Relaxed structures from a DFT study of S on C's site at the C core of the basal 90° Shockley partial in SiC (P63mc)

They can include metastable forms and reference structures, such as a clean host or a free molecule. Learned potentials proposed many of the starting structures, and made any amorphous part.

The defect in the dipole's cell (C447SSi448, charge +1, net moment 1 μB), relaxed in r2SCAN:
896
Lattice="19.5527 -20.1928 -1.5565 17.7566 20.1928 1.5522 0 0 12.3107" pbc="T T T"
C 8.891 -5.51 -0.067
C 17.572 -17.965 -0.015
Si 19.36 -17.34 -0.011
C 19.447 -15.447 -0.011
Si 15.934 -14.795 -0.012
Si 21.232 -14.82 -0.012
C 15.967 -12.905 -0.012
C 21.278 -12.918 -0.013
Si 14.203 -12.277 -0.013
Si 19.507 -12.286 -0.012
Si 24.842 -12.297 -0.019
C 14.204 -10.403 -0.014
C 19.518 -10.394 -0.012
C 24.862 -10.391 -0.013
Si 12.429 -9.796 -0.015
Si 17.74 -9.766 -0.012
Si 28.431 -9.756 -0.016
Si 23.079 -9.75 -0.012
C 12.413 -7.921 -0.021
C 17.72 -7.873 -0.011
C 23.074 -7.841 -0.01
C 28.441 -7.83 -0.008
Si 8.883 -7.362 -0.038
Si 14.174 -7.291 -0.014
Si 19.489 -7.24 -0.01
Si 24.857 -7.194 -0.008
Si 30.234 -7.203 -0.017
C 14.135 -5.413 -0.012
C 19.437 -5.35 -0.008
C 24.829 -5.284 -0.003
C 30.26 -5.288 -0.021
Si 10.651 -4.909 -0.024
Si 5.406 -4.815 -0.024
Si 15.881 -4.754 -0.008
Si 21.203 -4.705 -0.009
Si 32.081 -4.688 -0.012
Si 26.618 -4.616 0.031
C 10.664 -3.075 -0.015
C 5.489 -2.924 -0.022
C 15.783 -2.861 -0.001
C 21.088 -2.81 -0.012
C 32.162 -2.783 -0.017
Si 14.004 -2.266 -0.001
Si 3.784 -2.238 0.006
Si 19.271 -2.198 -0.006
Si 24.643 -2.115 0.012
Si 30.374 -2.107 -0.029
C 13.805 -0.374 0.025
C 19.06 -0.313 -0.003
C 36.008 -0.303 -0.007
C 26.564 -2.683 0.091
C 4.047 -0.345 0.066
Si 5.911 0.243 0.116
Si 12.027 0.21 0.059
Si 27.169 0.537 0.37
Si 9.478 -0.072 1.159
C 8.072 -3.038 1.358
Si 25.079 0.535 1.404
S 8.919 2.093 1.387
C 20.219 -17.978 1.533
Si 22.019 -17.356 1.536
C 22.109 -15.461 1.53
C 16.801 -15.432 1.526
Si 18.577 -14.806 1.526
Si 23.903 -14.839 1.525
C 13.324 -12.883 1.527
C 18.619 -12.911 1.526
C 23.947 -12.931 1.523
Si 16.853 -12.282 1.526
Si 22.17 -12.289 1.526
C 11.548 -10.413 1.525
C 16.858 -10.398 1.526
C 22.187 -10.39 1.527
C 27.538 -10.404 1.524
Si 9.772 -9.812 1.522
Si 15.083 -9.78 1.526
Si 20.405 -9.759 1.528
Si 25.757 -9.747 1.526
C 9.765 -7.946 1.509
C 15.064 -7.896 1.525
C 20.39 -7.86 1.529
C 25.761 -7.828 1.53
Si 11.532 -7.336 1.524
Si 16.825 -7.259 1.528
Si 22.166 -7.222 1.529
Si 27.548 -7.184 1.535
C 6.255 -5.458 1.513
C 11.514 -5.472 1.528
C 16.775 -5.373 1.531
C 22.119 -5.328 1.531
C 27.557 -5.266 1.547
Si 8.028 -4.893 1.454
Si 13.253 -4.805 1.528
Si 18.53 -4.727 1.531
Si 23.892 -4.674 1.533
Si 29.384 -4.654 1.532
C 2.888 -2.869 1.539
C 13.188 -2.914 1.54
C 18.417 -2.834 1.534
C 23.776 -2.78 1.535
C 29.454 -2.758 1.533
Si 6.371 -2.36 1.521
Si 11.425 -2.363 1.525
Si 16.619 -2.221 1.541
Si 21.941 -2.174 1.532
Si 33.115 -2.173 1.526
C 1.341 -0.315 1.55
C 21.695 -0.292 1.53
C 33.358 -0.281 1.5
Si 19.899 0.328 1.54
Si 35.157 0.337 1.523
Si 29.924 0.394 1.523
C 19.728 2.221 1.542
Si 5.14 2.81 1.542
Si 11 2.828 1.535
Si 16.171 2.823 1.546
Si 21.472 2.866 1.54
Si 31.853 2.894 1.543
C 5.235 4.706 1.535
C 10.707 4.671 1.537
C 16.074 4.714 1.543
C 21.397 4.75 1.545
C 31.917 4.779 1.542
Si 7.033 5.332 1.509
Si 12.499 5.34 1.542
Si 17.845 5.358 1.543
Si 28.424 5.457 1.547
C 7.069 7.241 1.53
C 12.448 7.236 1.542
C 17.8 7.252 1.543
C 23.118 7.283 1.546
C 28.424 7.321 1.542
Si 10.654 7.861 1.538
Si 16.017 7.874 1.543
Si 21.342 7.887 1.544
Si 26.65 7.913 1.547
C 10.657 9.774 1.543
C 16.007 9.766 1.544
C 21.328 9.765 1.542
C 26.643 9.775 1.537
Si 14.23 10.406 1.544
Si 19.558 10.397 1.543
Si 24.866 10.38 1.539
C 24.865 12.249 1.533
C 14.251 12.31 1.547
C 19.571 12.288 1.543
Si 16.04 12.931 1.546
Si 21.346 12.898 1.541
C 16.095 14.825 1.548
C 21.388 14.781 1.541
Si 17.89 15.451 1.548
Si 27.661 -2.092 1.607
C 11.209 -0.466 1.588
C 16.401 -0.333 1.558
Si 3.144 0.306 1.564
Si 14.589 0.28 1.583
C 3.332 2.2 1.551
C 14.397 2.176 1.552
C 30.08 2.288 1.558
C 24.91 2.387 1.551
Si 26.661 2.991 1.601
C 26.663 4.846 1.573
Si 23.148 5.404 1.551
C 18.004 17.347 1.554
Si 16.254 17.995 1.551
C 28.154 -0.239 1.737
C 6.755 -0.516 1.757
C 8.285 -0.553 2.47
Si 8.809 -2.396 2.913
Si 8.882 -7.348 3.044
C 8.879 -5.485 3.018
Si 10.622 -4.849 3.05
Si 24.684 -2.118 3.044
C 24.411 -0.236 3.001
C 30.818 -0.249 3.014
Si 22.556 0.36 3.049
C 7.931 4.681 3.047
C 17.566 -17.964 3.065
Si 19.354 -17.339 3.069
C 19.444 -15.446 3.066
Si 15.944 -14.782 3.066
Si 21.23 -14.817 3.067
C 15.974 -12.897 3.066
C 21.276 -12.916 3.065
Si 14.206 -12.279 3.067
Si 19.504 -12.285 3.066
Si 24.842 -12.298 3.061
C 14.206 -10.406 3.066
C 19.517 -10.394 3.067
C 24.863 -10.391 3.065
Si 12.431 -9.8 3.064
Si 17.739 -9.767 3.066
Si 28.431 -9.754 3.066
Si 23.079 -9.75 3.066
C 12.419 -7.931 3.059
C 17.719 -7.874 3.067
C 23.075 -7.841 3.068
C 28.441 -7.828 3.074
Si 14.176 -7.291 3.063
Si 19.489 -7.241 3.068
Si 24.857 -7.195 3.068
Si 30.234 -7.203 3.076
C 14.138 -5.413 3.065
C 19.436 -5.352 3.07
C 24.832 -5.287 3.069
C 30.262 -5.288 3.084
Si 5.408 -4.82 3.062
Si 15.88 -4.752 3.07
Si 21.201 -4.707 3.07
Si 32.087 -4.696 3.074
Si 26.622 -4.618 3.075
C 10.581 -2.95 3.054
C 5.498 -2.937 3.069
C 15.778 -2.856 3.078
C 21.082 -2.815 3.07
C 32.182 -2.802 3.078
C 26.572 -2.687 3.078
Si 13.993 -2.258 3.086
Si 3.782 -2.248 3.078
Si 19.269 -2.2 3.074
Si 30.412 -2.111 3.069
C 13.712 -0.371 3.139
C 3.971 -0.345 3.107
C 19.051 -0.315 3.073
C 35.998 -0.301 3.074
Si 5.757 0.237 3.148
Si 0.497 0.323 3.092
Si 17.257 0.31 3.086
Si 32.56 0.361 3.051
C 6.014 2.147 3.088
C 11.699 2.11 3.11
C 17.078 2.204 3.084
C 22.355 2.247 3.081
C 32.705 2.255 3.076
C 27.524 2.377 3.148
Si 13.499 2.787 3.105
Si 18.833 2.845 3.08
Si 24.072 2.93 3.101
Si 34.478 2.871 3.075
Si 29.274 2.998 3.092
C 13.388 4.683 3.085
C 18.744 4.731 3.081
C 24.03 4.801 3.1
C 29.297 4.85 3.082
Si 9.761 5.29 3.077
Si 15.171 5.341 3.086
Si 20.504 5.375 3.082
Si 25.782 5.444 3.106
Si 31.067 5.435 3.081
C 9.754 7.208 3.076
C 15.125 7.241 3.083
C 20.464 7.263 3.082
C 25.769 7.311 3.09
Si 7.972 7.873 3.072
Si 13.338 7.868 3.086
Si 18.685 7.88 3.082
Si 23.993 7.902 3.085
Si 29.309 7.916 3.081
C 13.332 9.77 3.084
C 18.672 9.766 3.082
C 23.982 9.769 3.079
Si 11.553 10.423 3.082
Si 16.899 10.401 3.083
Si 22.21 10.389 3.08
C 11.568 12.344 3.085
C 16.918 12.299 3.084
C 22.216 12.27 3.079
Si 18.699 12.919 3.083
Si 23.988 12.863 3.072
Si 13.366 12.953 3.084
C 18.753 14.809 3.085
C 13.411 14.852 3.085
Si 20.537 15.428 3.083
Si 15.221 15.468 3.086
C 15.327 17.366 3.088
Si 18.908 17.981 3.093
Si 11.846 0.197 3.197
Si 7.76 2.838 3.203
Si 27.874 0.564 3.442
Si 8.342 0.205 4.295
C 8.056 -3.015 4.499
Si 29.967 0.54 4.472
C 8.781 2.085 4.524
C 20.216 -17.977 4.607
Si 22.014 -17.353 4.616
C 22.106 -15.459 4.605
C 16.798 -15.434 4.605
Si 18.575 -14.807 4.606
Si 23.9 -14.837 4.605
C 13.32 -12.89 4.606
C 18.618 -12.911 4.605
C 23.945 -12.929 4.599
Si 16.852 -12.281 4.606
Si 22.169 -12.288 4.603
C 11.549 -10.413 4.602
C 16.858 -10.397 4.606
C 22.187 -10.389 4.605
C 27.537 -10.403 4.601
Si 9.773 -9.813 4.597
Si 15.083 -9.778 4.604
Si 20.405 -9.758 4.605
Si 25.757 -9.746 4.604
C 9.766 -7.948 4.582
C 15.063 -7.893 4.604
C 20.392 -7.858 4.606
C 25.76 -7.825 4.608
Si 11.53 -7.331 4.589
Si 16.825 -7.258 4.606
Si 22.169 -7.219 4.607
Si 27.543 -7.174 4.613
C 6.256 -5.463 4.595
C 11.511 -5.464 4.582
C 16.774 -5.372 4.609
C 22.126 -5.323 4.608
C 27.534 -5.242 4.625
Si 8.02 -4.879 4.557
Si 13.253 -4.806 4.603
Si 18.529 -4.727 4.61
Si 23.904 -4.666 4.607
Si 29.339 -4.603 4.609
C 2.891 -2.863 4.619
C 13.187 -2.923 4.611
C 18.415 -2.834 4.613
C 23.81 -2.765 4.599
C 29.336 -2.63 4.605
Si 11.422 -2.376 4.626
Si 6.375 -2.303 4.607
Si 16.619 -2.22 4.617
Si 21.953 -2.172 4.603
Si 33.126 -2.174 4.608
C 1.357 -0.316 4.639
C 16.413 -0.333 4.624
C 21.695 -0.292 4.58
C 33.358 -0.282 4.606
Si 14.61 0.282 4.644
Si 19.897 0.328 4.602
Si 35.154 0.338 4.616
Si 25.119 0.387 4.6
C 3.343 2.193 4.64
C 14.415 2.177 4.633
C 19.723 2.22 4.617
C 24.957 2.285 4.632
C 30.137 2.39 4.621
Si 10.689 2.697 4.612
Si 16.178 2.826 4.626
Si 21.466 2.866 4.617
Si 31.887 2.936 4.617
C 10.655 4.621 4.614
C 5.239 4.7 4.623
C 16.078 4.714 4.622
C 21.394 4.751 4.621
C 26.661 4.833 4.648
C 31.936 4.808 4.618
Si 7.036 5.331 4.62
Si 12.46 5.301 4.621
Si 17.847 5.359 4.621
Si 23.142 5.417 4.627
Si 28.424 5.446 4.63
C 7.072 7.24 4.612
C 12.435 7.217 4.619
C 17.801 7.253 4.621
C 23.114 7.291 4.624
C 28.424 7.315 4.622
Si 10.652 7.86 4.618
Si 16.017 7.874 4.622
Si 21.34 7.891 4.621
Si 26.65 7.912 4.625
C 10.656 9.774 4.619
C 16.007 9.767 4.621
C 21.327 9.768 4.619
C 26.642 9.773 4.615
Si 14.231 10.408 4.622
Si 19.557 10.398 4.621
Si 24.867 10.382 4.616
C 14.251 12.313 4.623
C 19.571 12.288 4.621
C 24.866 12.253 4.61
Si 16.04 12.932 4.623
Si 21.345 12.897 4.619
C 16.095 14.826 4.625
C 21.388 14.78 4.62
Si 17.89 15.452 4.625
C 18.003 17.351 4.631
Si 16.25 17.995 4.629
Si 27.38 -2.063 4.673
C 6.599 -0.4 4.683
Si 3.17 0.3 4.667
Si 5.154 2.798 4.657
Si 26.668 2.972 4.675
C 11.033 -0.54 4.832
C 26.893 -0.232 4.799
C 9.492 -0.555 5.506
Si 8.978 -2.392 5.969
C 17.569 -17.965 6.14
Si 19.355 -17.34 6.145
C 19.444 -15.447 6.144
Si 15.934 -14.795 6.143
Si 21.228 -14.819 6.144
C 15.967 -12.905 6.143
C 21.276 -12.917 6.142
Si 14.203 -12.277 6.143
Si 19.505 -12.285 6.143
Si 24.845 -12.298 6.137
C 14.203 -10.403 6.142
C 19.517 -10.393 6.144
C 24.862 -10.39 6.141
Si 12.429 -9.795 6.141
Si 17.74 -9.765 6.144
Si 28.432 -9.753 6.141
Si 23.08 -9.75 6.143
C 12.413 -7.92 6.135
C 17.72 -7.873 6.144
C 23.075 -7.841 6.146
C 28.442 -7.827 6.147
Si 8.883 -7.36 6.119
Si 14.173 -7.287 6.142
Si 19.49 -7.24 6.145
Si 24.857 -7.194 6.147
Si 30.234 -7.202 6.139
C 8.891 -5.509 6.091
C 14.132 -5.409 6.146
C 19.437 -5.35 6.147
C 30.26 -5.287 6.134
Si 10.646 -4.894 6.135
Si 5.407 -4.814 6.132
Si 15.878 -4.751 6.148
Si 21.203 -4.705 6.146
Si 32.081 -4.688 6.143
C 10.655 -3.06 6.144
C 5.49 -2.925 6.134
C 21.088 -2.81 6.144
C 32.162 -2.783 6.138
Si 19.271 -2.198 6.15
Si 30.374 -2.107 6.126
C 24.234 -0.261 6.103
C 36.008 -0.303 6.148
C 30.64 -0.216 6.078
Si 22.492 0.351 6.129
Si 32.493 0.371 6.124
C 11.689 2.119 6.142
Si 7.936 2.73 6.124
C 7.95 4.652 6.132
C 24.829 -5.283 6.152
Si 26.619 -4.616 6.186
C 15.777 -2.859 6.155
C 26.564 -2.683 6.247
Si 13.995 -2.259 6.158
Si 3.787 -2.238 6.164
Si 24.643 -2.115 6.167
C 13.789 -0.369 6.182
C 4.054 -0.343 6.224
C 19.06 -0.313 6.152
Si 11.998 0.225 6.226
Si 0.492 0.324 6.166
Si 17.25 0.31 6.167
C 6.085 2.145 6.187
C 17.075 2.203 6.165
C 22.347 2.246 6.152
C 32.692 2.256 6.154
C 27.513 2.354 6.227
Si 13.472 2.796 6.157
Si 18.833 2.842 6.16
Si 24.066 2.934 6.154
Si 29.266 2.946 6.175
Si 34.472 2.868 6.157
C 13.384 4.687 6.158
C 18.744 4.729 6.16
C 24.028 4.803 6.158
C 29.291 4.819 6.168
Si 9.754 5.29 6.154
Si 15.166 5.341 6.158
Si 20.504 5.374 6.161
Si 25.782 5.442 6.18
Si 31.06 5.424 6.159
C 9.755 7.214 6.154
C 15.124 7.241 6.159
C 20.464 7.262 6.16
C 25.768 7.309 6.166
Si 7.974 7.877 6.153
Si 13.336 7.863 6.158
Si 18.685 7.88 6.16
Si 23.993 7.902 6.162
Si 29.309 7.917 6.159
C 13.333 9.766 6.159
C 18.672 9.766 6.16
C 23.983 9.77 6.156
Si 11.555 10.417 6.16
Si 16.899 10.401 6.161
Si 22.21 10.389 6.158
C 11.574 12.333 6.163
C 16.918 12.299 6.162
C 22.216 12.27 6.157
Si 18.699 12.92 6.161
Si 23.99 12.862 6.151
Si 13.369 12.95 6.164
C 13.417 14.848 6.167
C 18.753 14.81 6.163
Si 20.538 15.43 6.161
Si 15.224 15.467 6.165
C 15.334 17.365 6.168
Si 18.91 17.981 6.173
Si 5.928 0.245 6.28
Si 27.169 0.537 6.526
Si 9.408 0.204 7.356
C 8.072 -3.032 7.512
Si 8.029 -4.883 7.609
Si 25.079 0.535 7.559
C 8.966 2.095 7.568
C 20.216 -17.978 7.684
Si 22.016 -17.357 7.686
C 22.105 -15.461 7.68
C 16.8 -15.432 7.682
Si 18.576 -14.806 7.682
Si 23.898 -14.837 7.675
C 13.324 -12.884 7.682
C 18.619 -12.911 7.682
C 23.945 -12.928 7.674
Si 16.852 -12.281 7.681
Si 22.17 -12.288 7.68
C 11.548 -10.413 7.68
C 16.858 -10.398 7.681
C 22.187 -10.389 7.682
C 27.538 -10.402 7.678
Si 9.772 -9.812 7.677
Si 15.083 -9.779 7.681
Si 20.405 -9.759 7.683
Si 25.757 -9.747 7.681
C 9.765 -7.946 7.664
C 15.064 -7.895 7.679
C 20.39 -7.86 7.684
C 25.761 -7.827 7.685
Si 11.531 -7.331 7.679
Si 16.825 -7.258 7.683
Si 22.166 -7.222 7.685
Si 27.548 -7.184 7.69
C 6.256 -5.457 7.668
C 11.511 -5.468 7.682
C 16.775 -5.372 7.686
C 22.119 -5.328 7.686
C 27.557 -5.266 7.702
Si 13.245 -4.793 7.683
Si 18.529 -4.726 7.686
Si 23.892 -4.673 7.689
Si 29.384 -4.654 7.688
C 2.888 -2.87 7.694
C 13.171 -2.899 7.695
C 18.416 -2.833 7.689
C 23.776 -2.78 7.691
C 29.454 -2.758 7.688
Si 6.372 -2.361 7.678
Si 11.401 -2.317 7.679
Si 16.616 -2.219 7.695
Si 21.941 -2.174 7.688
Si 33.115 -2.173 7.681
C 11.158 -0.424 7.744
C 1.341 -0.315 7.704
C 16.396 -0.332 7.713
C 21.695 -0.292 7.685
C 33.357 -0.281 7.655
Si 3.146 0.306 7.721
Si 14.579 0.282 7.737
Si 19.899 0.329 7.695
Si 35.156 0.337 7.678
Si 29.924 0.394 7.679
C 3.337 2.198 7.704
C 14.386 2.176 7.706
C 19.729 2.221 7.697
C 30.079 2.288 7.713
C 24.91 2.387 7.706
Si 5.159 2.8 7.7
Si 10.751 2.76 7.674
Si 16.161 2.822 7.701
Si 21.473 2.866 7.695
Si 31.853 2.893 7.698
C 5.238 4.703 7.693
C 10.688 4.66 7.689
C 16.07 4.712 7.699
C 21.398 4.75 7.7
C 26.663 4.846 7.728
C 31.917 4.779 7.698
Si 7.046 5.322 7.668
Si 12.471 5.318 7.697
Si 17.842 5.357 7.698
Si 23.148 5.404 7.706
Si 28.424 5.457 7.703
C 7.07 7.239 7.684
C 12.443 7.227 7.697
C 17.799 7.251 7.698
C 23.118 7.283 7.702
C 28.424 7.321 7.697
Si 10.654 7.859 7.696
Si 16.015 7.872 7.699
Si 21.342 7.888 7.699
Si 26.65 7.913 7.702
C 10.657 9.774 7.698
C 16.007 9.765 7.699
C 21.328 9.766 7.697
C 26.643 9.775 7.692
Si 14.23 10.404 7.7
Si 19.558 10.397 7.698
Si 24.867 10.381 7.694
C 24.866 12.25 7.689
C 14.251 12.309 7.702
C 19.571 12.288 7.699
Si 16.04 12.931 7.701
Si 21.346 12.898 7.696
C 16.095 14.825 7.703
C 21.389 14.782 7.696
Si 17.89 15.451 7.703
C 18.004 17.347 7.709
Si 16.254 17.995 7.706
Si 27.661 -2.092 7.763
Si 26.661 2.991 7.757
C 6.747 -0.525 7.912
C 28.154 -0.239 7.892
C 8.278 -0.533 8.622
Si 8.811 -2.367 9.053
Si 7.916 2.732 9.118
C 17.567 -17.964 9.22
Si 19.355 -17.34 9.223
C 19.444 -15.446 9.221
Si 15.944 -14.782 9.222
Si 21.231 -14.818 9.22
C 15.974 -12.897 9.222
C 21.277 -12.916 9.22
Si 14.206 -12.279 9.222
Si 19.505 -12.285 9.221
Si 24.846 -12.3 9.212
C 14.206 -10.406 9.221
C 19.517 -10.394 9.222
C 24.862 -10.391 9.219
Si 12.432 -9.8 9.218
Si 17.739 -9.767 9.221
Si 23.08 -9.75 9.221
Si 28.431 -9.755 9.22
C 12.419 -7.93 9.212
C 17.719 -7.874 9.222
C 23.075 -7.841 9.223
C 28.441 -7.828 9.23
Si 8.883 -7.348 9.198
Si 14.175 -7.289 9.216
Si 19.489 -7.241 9.223
Si 24.857 -7.195 9.224
Si 30.234 -7.203 9.231
C 8.88 -5.485 9.171
C 14.136 -5.41 9.217
C 19.436 -5.351 9.225
C 24.832 -5.287 9.225
C 30.262 -5.288 9.239
Si 5.407 -4.821 9.217
Si 10.62 -4.841 9.201
Si 15.878 -4.75 9.224
Si 21.201 -4.707 9.225
Si 32.087 -4.696 9.229
Si 26.622 -4.618 9.231
C 5.495 -2.94 9.225
C 10.578 -2.942 9.209
C 15.775 -2.855 9.231
C 21.082 -2.815 9.225
C 32.182 -2.802 9.233
C 26.572 -2.687 9.234
Si 13.988 -2.254 9.237
Si 3.781 -2.248 9.233
Si 19.268 -2.2 9.228
Si 24.684 -2.118 9.2
Si 30.412 -2.111 9.225
C 19.05 -0.315 9.227
C 35.997 -0.302 9.229
C 24.411 -0.236 9.156
C 30.818 -0.249 9.169
Si 0.496 0.323 9.246
Si 17.256 0.31 9.239
Si 22.557 0.36 9.204
Si 32.56 0.361 9.207
C 6.049 2.127 9.212
C 11.664 2.116 9.244
C 17.077 2.204 9.235
C 22.356 2.247 9.236
C 32.705 2.255 9.231
Si 13.459 2.784 9.243
Si 18.832 2.844 9.233
Si 34.477 2.871 9.231
Si 29.274 2.998 9.248
C 7.952 4.654 9.174
C 13.378 4.68 9.238
C 18.743 4.731 9.236
C 29.297 4.85 9.237
Si 9.752 5.287 9.218
Si 15.161 5.337 9.238
Si 20.504 5.375 9.237
Si 31.067 5.435 9.236
C 9.755 7.212 9.233
C 15.122 7.239 9.238
C 20.463 7.263 9.237
C 25.769 7.311 9.245
Si 7.972 7.873 9.226
Si 13.335 7.863 9.237
Si 18.685 7.88 9.236
Si 23.994 7.903 9.24
Si 29.309 7.916 9.237
C 13.331 9.768 9.239
C 18.672 9.766 9.237
C 23.982 9.77 9.234
Si 11.553 10.423 9.237
Si 16.899 10.401 9.237
Si 22.211 10.39 9.235
C 11.568 12.345 9.24
C 16.918 12.298 9.239
C 22.216 12.271 9.234
Si 18.699 12.919 9.238
Si 23.989 12.866 9.227
Si 13.366 12.953 9.239
C 18.753 14.809 9.241
C 13.411 14.852 9.24
Si 20.537 15.428 9.238
Si 15.221 15.468 9.242
C 15.327 17.366 9.243
Si 18.908 17.98 9.248
C 13.706 -0.369 9.294
C 3.968 -0.349 9.263
Si 5.755 0.241 9.294
Si 11.832 0.215 9.335
C 27.524 2.376 9.303
Si 24.072 2.93 9.256
C 24.03 4.801 9.256
Si 25.782 5.444 9.262
Si 27.874 0.564 9.598
Si 8.334 0.203 10.437
C 8.052 -3.02 10.638
Si 29.968 0.54 10.627
C 8.804 2.067 10.626
Si 23.898 -14.835 10.746
C 9.766 -7.949 10.737
Si 11.53 -7.332 10.741
C 6.254 -5.466 10.75
C 11.512 -5.466 10.733
Si 8.017 -4.884 10.704
C 21.695 -0.292 10.735
Si 10.684 2.69 10.749
Si 7.037 5.304 10.723
C 20.219 -17.977 10.761
Si 22.019 -17.353 10.76
C 22.107 -15.46 10.759
C 16.799 -15.434 10.761
Si 18.576 -14.808 10.761
C 13.32 -12.89 10.761
C 18.619 -12.912 10.761
C 23.947 -12.928 10.754
Si 16.853 -12.281 10.761
Si 22.17 -12.289 10.758
C 11.549 -10.413 10.757
C 16.858 -10.398 10.761
C 22.187 -10.389 10.76
C 27.537 -10.407 10.755
Si 9.773 -9.813 10.752
Si 15.083 -9.778 10.759
Si 20.405 -9.758 10.76
Si 25.757 -9.748 10.758
C 15.063 -7.894 10.757
C 20.392 -7.858 10.762
C 25.76 -7.826 10.763
Si 16.825 -7.259 10.76
Si 22.168 -7.22 10.762
Si 27.543 -7.175 10.769
C 16.774 -5.373 10.762
C 22.125 -5.323 10.763
C 27.534 -5.242 10.781
Si 13.255 -4.809 10.756
Si 18.529 -4.727 10.764
Si 23.904 -4.667 10.762
Si 29.338 -4.603 10.764
C 2.889 -2.866 10.774
C 13.193 -2.926 10.766
C 18.416 -2.834 10.767
C 23.81 -2.765 10.754
C 29.336 -2.63 10.76
Si 11.43 -2.383 10.775
Si 6.372 -2.302 10.76
Si 16.62 -2.221 10.77
Si 21.953 -2.172 10.758
Si 33.126 -2.174 10.764
Si 27.38 -2.063 10.829
C 6.594 -0.401 10.841
C 1.354 -0.316 10.794
C 16.414 -0.333 10.777
C 33.358 -0.282 10.761
Si 3.167 0.304 10.816
Si 14.612 0.282 10.79
Si 19.897 0.328 10.756
Si 35.154 0.338 10.771
Si 25.119 0.387 10.755
C 3.341 2.195 10.779
C 14.412 2.177 10.772
C 19.723 2.22 10.771
C 24.957 2.285 10.788
C 30.138 2.39 10.776
Si 5.172 2.803 10.758
Si 16.176 2.826 10.773
Si 21.466 2.866 10.772
Si 31.887 2.936 10.772
Si 26.668 2.972 10.83
C 10.652 4.618 10.77
C 5.227 4.708 10.766
C 16.077 4.714 10.774
C 21.394 4.751 10.776
C 26.661 4.833 10.804
C 31.937 4.808 10.773
Si 12.457 5.299 10.772
Si 17.847 5.359 10.775
Si 23.142 5.416 10.782
Si 28.424 5.446 10.786
C 7.07 7.235 10.755
C 12.435 7.216 10.775
C 17.801 7.253 10.776
C 23.114 7.291 10.779
C 28.424 7.314 10.778
Si 10.652 7.861 10.77
Si 16.017 7.873 10.774
Si 21.34 7.891 10.776
Si 26.65 7.912 10.781
C 10.657 9.775 10.775
C 16.007 9.767 10.776
C 21.327 9.768 10.774
C 26.642 9.773 10.77
Si 14.231 10.408 10.776
Si 19.557 10.397 10.776
Si 24.868 10.382 10.771
C 14.251 12.313 10.778
C 19.57 12.287 10.776
C 24.866 12.253 10.765
Si 16.04 12.932 10.778
Si 21.345 12.897 10.774
C 16.095 14.826 10.78
C 21.387 14.779 10.775
Si 17.89 15.452 10.78
C 18.002 17.35 10.786
Si 16.25 17.995 10.783
C 11.044 -0.55 10.987
C 26.893 -0.232 10.954
C 9.51 -0.587 11.628
Si 7.687 2.886 11.894
Si 8.976 -2.447 12.107
C 30.64 -0.216 12.234
C 24.234 -0.261 12.259
Si 0.492 0.324 12.32
Si 17.251 0.31 12.32
Si 22.492 0.351 12.284
Si 32.493 0.371 12.279
C 6.018 2.137 12.331
C 11.723 2.112 12.29
C 17.075 2.203 12.317
C 22.346 2.246 12.307
C 32.693 2.256 12.31
Si 13.507 2.799 12.299
Si 18.833 2.842 12.314
Si 24.066 2.934 12.31
Si 29.266 2.946 12.33
Si 34.474 2.868 12.312
C 7.947 4.7 12.283
C 13.391 4.69 12.311
C 18.744 4.729 12.315
C 24.027 4.803 12.314
C 29.291 4.819 12.323
Si 9.758 5.295 12.298
Si 15.172 5.344 12.311
Si 20.504 5.374 12.315
Si 25.782 5.442 12.336
Si 31.06 5.424 12.314
C 9.758 7.213 12.31
C 15.126 7.242 12.314
C 20.464 7.262 12.315
C 25.768 7.309 12.322
Si 7.971 7.869 12.299
Si 13.339 7.867 12.309
Si 18.685 7.88 12.315
Si 23.993 7.902 12.317
Si 29.309 7.917 12.314
C 13.334 9.768 12.313
C 18.672 9.766 12.315
C 23.982 9.769 12.311
Si 11.555 10.418 12.314
Si 16.899 10.401 12.315
Si 22.21 10.389 12.313
C 11.574 12.333 12.319
C 16.918 12.299 12.317
C 22.215 12.269 12.312
Si 18.699 12.919 12.316
Si 23.989 12.86 12.306
Si 13.369 12.95 12.319
C 13.417 14.848 12.322
C 18.752 14.81 12.318
Si 20.537 15.429 12.316
Si 15.224 15.467 12.32
C 15.334 17.365 12.323
Si 18.909 17.981 12.328
C 27.513 2.354 12.382
